Relaxed surfaces of GeNb6O16 (Cc)

Miller indices refer to the conventional cell with roughly a = 41.8 Å, b = 4.9 Å, c = 5.6 Å, beta = 96.7°. A slab's termination, or an adsorbate's site, needn't be the most stable one. Unless it was free, the lattice is the bulk crystal's, which may come from another functional.

A (71-1) slab (8 Ge, 48 Nb and 128 O atoms), relaxed in r2SCAN with the first 70 atoms held:
184
Lattice="7.4134 0 0 1.7637 23.6705 0 0 0 27.9442" pbc="T T F"
O 8.324 14.118 11.689
O 5.386 19.834 11.945
O 0.846 4.319 11.978
Nb 1.191 9.168 11.973
Nb 4.845 9.196 12.026
O 6.201 15.813 11.966
Ge 8.932 22.515 12.044
O 1.313 7.288 12.102
O 5.799 12.925 12.334
Nb 3.392 19.527 12.347
Nb 7.138 19.506 12.308
O 3.214 21.46 12.336
O 1.833 0.476 12.428
Nb 1.558 2.319 12.368
Nb 5.219 2.344 12.415
O 6.603 8.997 12.381
Ge 4.82 22.735 12.45
O 3.681 14.628 12.628
O 6.202 6.11 12.748
Nb 7.535 12.665 12.71
O 4.136 17.604 12.743
O 7 2.069 12.766
Nb 3.78 12.691 12.759
O 4.084 7.798 13.04
Nb 0.521 5.838 13.124
Nb 4.185 5.862 13.167
O 4.522 10.768 13.16
O 8.638 16.504 13.239
O 1.708 19.085 13.196
O 4.435 1.077 13.535
O 4.949 3.946 13.559
O 1.635 9.683 13.645
O 2.106 12.277 13.624
O 7.194 20.868 13.849
O 6.67 18.242 13.919
O 2.51 5.431 14.026
O 1.968 2.791 14.095
O 7.072 11.397 14.32
O 7.539 13.995 14.305
O 4.226 19.731 14.387
O 4.797 22.616 14.465
O 7.469 4.591 14.748
O 0.537 7.176 14.711
O 4.652 12.909 14.788
Nb 4.978 17.751 14.793
Nb 8.636 17.777 14.842
O 5.102 15.872 14.919
O 5.038 6.072 15.207
Nb 5.383 10.921 15.203
O 2.979 17.566 15.195
O 2.164 21.588 15.175
Ge 3.947 0.598 15.274
O 5.505 9.042 15.331
Nb 1.623 10.95 15.255
Nb 3.916 21.259 15.537
Nb 1.997 4.098 15.644
Nb 5.75 4.073 15.598
O 3.382 10.75 15.61
O 2.578 14.678 15.563
Nb 7.583 21.281 15.577
O 7.406 23.214 15.565
Ge 7.248 0.818 15.68
O 6.025 2.23 15.657
Nb 4.313 14.419 15.94
O 7.873 16.381 15.857
O 3.779 3.823 15.996
O 2.98 7.864 15.977
Nb 7.972 14.445 15.988
O 8.328 19.357 15.973
O 0.862 9.551 16.269
O 6.296 17.218 7.414
O 5.604 14.387 7.455
O 6.049 7.572 7.847
O 6.583 10.531 7.837
O 1.625 14.098 7.876
O 3.249 16.168 7.925
O 3.861 19.018 8.066
O 6.995 3.702 8.225
O 6.472 0.74 8.294
O 2.076 7.317 8.308
Nb 3.855 14.324 8.264
O 3.767 9.382 8.366
O 3.844 12.392 8.357
Nb 7.309 14.332 8.413
O 2.537 0.47 8.711
Nb 4.293 7.543 8.68
O 8.582 18.097 8.718
O 4.205 2.559 8.783
O 4.261 5.585 8.777
Nb 7.735 7.489 8.816
Nb 2.954 17.678 9.001
Nb 6.62 17.748 9.006
Ge 4.452 20.472 9.031
Nb 4.659 0.683 9.103
O 1.568 11.05 9.109
O 6.233 19.735 9.112
O 6.485 22.439 9.095
Nb 0.749 0.654 9.21
Ge 7.72 21.06 9.159
Nb 3.341 10.91 9.439
O 1.981 4.206 9.502
Nb 6.987 10.903 9.459
O 6.93 12.888 9.452
O 7.361 15.811 9.558
Nb 3.761 4.094 9.832
Nb 7.396 4.071 9.85
O 7.351 6.046 9.851
O 7.695 8.954 9.966
O 4.284 14.643 9.951
O 4.913 17.222 9.957
O 2.177 22.92 10.302
O 0.693 2.115 10.357
O 4.761 7.825 10.367
O 5.293 10.459 10.381
O 3.114 19.194 10.569
O 2.469 16.512 10.697
O 5.091 0.925 10.835
O 5.704 3.621 10.781
O 2.865 9.586 11.083
O 3.358 12.202 11.071
O 7.461 17.986 11.202
O 7.958 20.916 11.197
O 3.259 2.787 11.516
O 3.772 5.388 11.48
O 7.889 11.146 11.601
Nb 8.204 16.008 11.585
Nb 4.445 16.055 11.605
O 1.277 12.526 16.341
Nb 0.979 7.594 16.372
Nb 4.719 7.569 16.357
O 5.928 20.857 16.424
O 5.397 18.264 16.462
O 1.718 5.716 16.74
O 1.326 2.881 16.882
O 5.811 11.458 16.88
O 6.31 14.075 16.869
O 3.471 20.036 17.145
O 4.12 22.692 17.088
O 6.704 7.151 17.255
O 6.019 4.478 17.39
O 6.995 0.669 17.596
O 3.878 13.197 17.563
O 4.419 15.832 17.592
O 8.48 21.526 17.592
O 4.258 6.446 17.991
O 4.9 9.024 18.013
O 1.486 14.703 17.984
O 1.835 17.615 18.093
Nb 1.761 19.589 18.114
Nb 5.406 19.55 18.145
O 1.816 7.859 18.4
O 2.253 10.771 18.513
Nb 2.173 12.741 18.507
Nb 5.824 12.721 18.526
O 7.198 19.424 18.456
Nb 8.439 22.996 18.741
O 2.723 1.205 18.793
Ge 1.462 2.602 18.768
O 7.606 12.604 18.844
Nb 4.541 22.993 18.822
Ge 4.749 3.193 18.914
O 2.975 3.934 18.897
Nb 2.554 5.895 18.947
Nb 6.23 5.956 18.938
Nb 1.445 16.169 19.129
O 0.602 5.545 19.225
O 4.905 18.068 19.192
O 4.978 21.069 19.159
O 6.64 23.161 19.24
Nb 4.886 16.099 19.278
Nb 1.878 9.313 19.554
O 5.336 11.268 19.611
O 5.401 14.263 19.588
O 7.101 16.336 19.634
O 2.737 22.92 19.635
Nb 5.334 9.308 19.699
O 2.191 19.957 19.729
O 5.342 4.64 19.906
O 5.931 7.48 20.019
O 7.561 9.556 20.09
O 2.591 13.135 20.118
O 3.122 16.08 20.104
O 2.864 6.477 20.527
O 3.586 9.272 20.509

A (010) slab (10 Ge, 60 Nb and 160 O atoms), relaxed in r2SCAN:
230
Lattice="5.5745 0 0 0.8208 41.6035 0 0 0 26.565" pbc="T T F"
Ge 1.948 0.151 6.376
O 2.852 23.502 7.234
O 1.351 9.108 7.343
O 2.986 16.323 7.341
O 0.699 18.043 7.257
O 0.634 25.268 7.335
O 4.639 31.041 7.344
O 2.257 32.494 7.315
O 1.066 1.356 7.386
O 2.978 5.395 7.438
O 4.532 10.55 7.371
O 6.194 36.209 7.41
O 2.617 40.291 7.424
O 5.354 3.961 7.478
O 3.819 37.642 7.457
O 3.757 13.446 7.64
O 5.431 28.16 7.61
Nb 5.517 9.117 8.305
Nb 2.049 17.817 8.292
Ge 4.844 20.925 8.335
Nb 1.533 23.804 8.285
Nb 3.663 32.483 8.28
O 4.202 34.336 8.336
Nb 4.766 36.184 8.347
Nb 4.407 5.418 8.374
O 4.978 7.271 8.363
Nb 3.557 11.724 8.502
Nb 3.937 15.163 8.478
Nb 5.233 26.449 8.482
Nb 5.626 29.872 8.466
Nb 0.846 2.824 8.576
Nb 2.781 38.798 8.574
O 2.581 19.591 8.75
O 0.935 21.979 8.793
O 1.832 11.93 9.183
O 5.697 14.971 9.174
O 3.506 26.637 9.161
O 1.784 29.667 9.162
O 2.553 2.533 9.401
O 4.068 17.133 9.398
O 5.096 24.464 9.372
O 5.706 31.814 9.424
O 1.085 39.061 9.411
O 0.968 4.694 9.519
O 3.485 9.79 9.466
O 2.666 36.903 9.506
O 5.321 19.704 9.75
O 3.768 21.924 9.699
O 5.236 2.256 9.858
O 4.716 12.147 9.879
O 2.8 14.8 9.867
O 1.206 17.212 9.94
O 2.382 24.415 9.901
O 0.813 26.817 9.854
O 4.479 29.458 9.851
O 3.98 39.337 9.864
O 0.72 9.721 10.024
O 2.893 31.882 9.992
O 3.719 4.805 10.09
O 2.238 7.242 10.116
Ge 2.026 20.823 10.051
O 1.384 34.356 10.086
O 5.481 36.801 10.073
Nb 4.994 18.122 10.645
Nb 4.207 23.516 10.69
Nb 2.606 8.953 10.849
Nb 1.156 15.245 10.823
Nb 2.88 29.943 10.831
Nb 1.009 32.639 10.812
Nb 1.853 5.542 10.904
Nb 0.719 11.629 10.87
Nb 2.418 26.326 10.855
Nb 1.797 36.038 10.891
Nb 5.498 38.707 10.947
Nb 3.67 2.804 10.957
Ge 1.951 41.462 11.195
O 0.97 13.47 11.43
O 2.648 28.128 11.415
O 4.076 25.529 11.647
O 3.454 1.145 11.709
O 2.432 10.957 11.715
O 5.121 16.039 11.674
O 1.181 30.639 11.681
O 5.842 40.44 11.727
O 3.532 18.501 11.799
O 5.658 23.085 11.761
O 1.6 37.97 11.844
O 2.043 3.614 11.859
O 0.384 5.972 11.92
O 4.07 8.589 11.905
O 5.119 33.004 11.868
O 3.259 35.609 11.899
O 0.721 18.477 12.226
O 2.873 23.123 12.181
O 1.338 25.526 12.25
O 2.29 16.084 12.282
O 3.937 30.653 12.323
O 1.278 8.641 12.413
O 5.254 10.943 12.351
O 2.332 32.956 12.384
O 6.039 35.636 12.435
O 4.419 37.941 12.417
O 0.692 1.132 12.498
O 4.813 3.634 12.454
O 3.169 5.946 12.464
O 3.755 13.5 12.484
O 5.447 28.069 12.46
O 3.052 40.448 12.482
Ge 4.692 41.457 13.04
Nb 2.204 17.964 13.12
Nb 4.137 15.232 13.216
Nb 1.383 23.529 13.186
Nb 5.08 26.316 13.222
Nb 5.762 29.768 13.214
Nb 4.67 5.514 13.343
Nb 3.422 11.793 13.262
Nb 3.832 32.594 13.302
Nb 4.548 36.034 13.349
Nb 0.973 2.727 13.379
Nb 5.351 8.967 13.351
Nb 2.614 38.766 13.445
Ge 4.281 20.655 13.525
O 5.036 7.267 14.105
O 5.629 14.835 14.13
O 4.009 17.139 14.148
O 2.641 19.647 14.083
O 1.102 21.934 14.067
O 5.223 24.436 14.111
O 3.579 26.748 14.101
O 4.165 34.302 14.081
O 3.527 9.851 14.242
O 1.922 12.154 14.181
O 1.688 29.443 14.152
O 5.664 31.745 14.214
O 0.928 4.725 14.315
O 2.701 36.885 14.282
O 1.132 39.279 14.339
O 2.463 2.322 14.384
O 0.794 26.774 14.645
O 4.709 12.203 14.697
O 2.849 14.808 14.666
O 1.19 17.168 14.721
O 2.453 24.416 14.706
O 4.48 29.391 14.66
O 5.248 2.283 14.804
O 5.432 19.638 14.838
O 3.943 39.303 14.766
O 3.666 4.727 14.918
O 0.771 9.837 14.884
O 3.865 21.947 14.856
O 2.842 31.758 14.85
O 5.532 36.841 14.891
O 2.237 7.326 15.15
O 1.38 34.272 15.135
Ge 1.54 20.661 15.37
Nb 5.088 17.905 15.618
Nb 4.081 23.606 15.608
Nb 2.008 5.524 15.71
Nb 2.47 9.142 15.734
Nb 1.386 15.237 15.674
Nb 2.264 26.344 15.661
Nb 3.016 29.755 15.716
Nb 1.13 32.43 15.695
Nb 1.567 36.047 15.742
Nb 0.598 11.837 15.753
Nb 3.797 2.714 15.875
Nb 5.405 38.924 15.92
O 2.648 28.044 16.449
Ge 1.616 0.021 16.514
O 0.974 13.554 16.478
O 5.07 15.999 16.492
O 4.129 25.607 16.474
O 1.13 30.523 16.541
O 2.482 11.08 16.573
O 1.616 38.014 16.625
O 1.971 3.613 16.664
O 0.402 6.015 16.711
O 4.068 8.657 16.714
O 3.57 18.535 16.701
O 5.646 23.058 16.707
O 5.126 32.948 16.686
O 3.211 35.602 16.698
O 5.731 40.506 16.815
O 3.357 1.123 16.866
O 1.379 25.496 17.046
O 5.296 11.012 17.141
O 2.256 16.101 17.059
O 3.896 30.592 17.099
O 4.685 3.662 17.193
O 0.675 18.259 17.154
O 2.963 23.335 17.164
O 4.478 37.935 17.167
O 3.095 5.835 17.404
O 1.374 8.865 17.403
O 2.243 32.731 17.382
O 6.107 35.773 17.391
O 0.524 1.177 17.772
O 2.991 40.393 17.815
Nb 2.371 17.996 17.991
Nb 1.256 23.625 17.989
Nb 4.823 5.647 18.083
Nb 5.215 9.07 18.099
Nb 3.968 32.526 18.063
Nb 4.347 35.965 18.087
Ge 4.434 0.124 18.23
O 3.791 13.534 18.229
Nb 4.356 15.383 18.218
Nb 4.818 26.219 18.191
O 5.388 28.072 18.202
Nb 1.123 3.002 18.28
Nb 3.253 11.681 18.285
Nb 5.927 29.918 18.26
Nb 2.459 38.619 18.273
O 4.167 34.248 18.925
O 5.021 7.358 18.955
O 3.409 16.84 19.108
O 2.207 19.489 19.141
O 5.765 24.763 19.087
O 3.388 26.196 19.127
O 0.224 4.466 19.23
O 4.229 10.239 19.221
O 5.783 15.407 19.155
O 1.477 22.157 19.179
O 1.762 29.91 19.221
O 4.942 31.352 19.194
O 3.397 37.125 19.224
O 2.442 2.7 19.331
O 1.846 11.692 19.25
O 1.109 38.845 19.308
Ge 2.358 20.953 20.189

A (20-1) slab (4 Ge, 24 Nb and 64 O atoms), relaxed in r2SCAN with the first 40 atoms held:
92
Lattice="4.8871 0 0 2.4435 21.0461 0 0 0 27.0153" pbc="T T F"
Nb 3.7 18.55 11.286
O 2.185 6.347 11.361
O 5.106 2.747 11.455
O 5.229 10.267 11.515
Nb 6.141 15.733 11.627
O 1.932 13.922 11.813
Ge 3.358 0.346 11.875
Nb 6.149 12.164 11.973
O 5.209 17.552 12.108
O 2.764 3.91 12.151
Nb 3.702 9.364 12.274
O 4.375 7.551 12.459
Nb 3.702 5.795 12.62
O 2.788 11.196 12.743
O 2.66 18.733 12.788
Nb 1.252 2.986 12.933
O 4.624 15.114 12.9
O 2.055 1.231 13.136
O 5.219 4.816 13.4
O 2.174 8.757 13.542
O 5.152 12.283 13.473
O 2.116 16.226 13.614
Nb 6.074 18.126 14.041
O 5.271 19.807 13.956
O 2.702 5.923 14.115
O 4.669 2.323 14.21
O 4.546 9.844 14.27
Nb 3.633 15.31 14.382
O 2.955 13.498 14.568
Ge 3.973 20.969 14.63
Nb 3.625 11.741 14.728
O 2.123 3.487 14.906
O 4.565 17.129 14.863
Nb 1.185 8.941 15.029
O 5.399 7.128 15.214
Nb 1.185 5.372 15.375
O 2.099 10.773 15.498
O 2.227 18.31 15.543
Nb 3.636 2.563 15.688
O 5.151 14.691 15.655
O 4.864 16.204 7.322
O 2.309 9.873 7.951
O 2.413 17.276 8.015
O 5.54 20.246 8.094
O 3.374 14.079 8.522
O 4.679 3.219 8.654
O 4.76 10.944 8.73
Nb 3.822 15.999 8.652
Nb 6.154 18.596 8.71
Ge 1.865 0.307 9.127
O 0.904 7.749 9.197
O 2.304 4.609 9.274
Nb 1.337 9.689 9.333
Nb 3.69 12.355 9.322
O 4.587 17.901 9.448
Nb 1.235 6.003 9.913
O 2.097 11.663 10.021
Nb 3.712 3.365 10.052
O 5.18 15.501 10.085
O 2.269 19.257 10.069
O 2.934 1.537 10.209
O 4.553 5.262 10.632
O 2.754 9.19 10.712
O 4.596 12.816 10.777
O 2.721 16.71 10.851
O 4.527 20.278 10.909
O 2.737 0.841 15.922
O 4.601 4.402 16.11
O 2.726 8.241 16.223
O 4.577 11.869 16.271
O 2.763 15.764 16.323
O 5.038 1.839 16.91
O 2.148 5.575 16.908
O 5.221 9.399 16.979
Nb 3.592 17.696 17.005
Nb 6.097 15.057 17.102
O 4.379 19.427 17.103
O 2.74 3.181 17.546
Nb 3.63 8.699 17.684
Nb 5.99 11.366 17.694
O 4.979 16.39 17.743
O 6.428 13.283 17.804
Ge 5.446 20.747 17.795
Nb 1.166 2.469 18.275
O 2.555 10.108 18.287
O 2.527 17.657 18.342
Nb 3.494 5.052 18.371
O 3.943 6.989 18.482
O 1.76 0.849 18.904
O 4.906 3.812 18.981
O 4.994 11.186 19.059
O 2.445 4.871 19.697
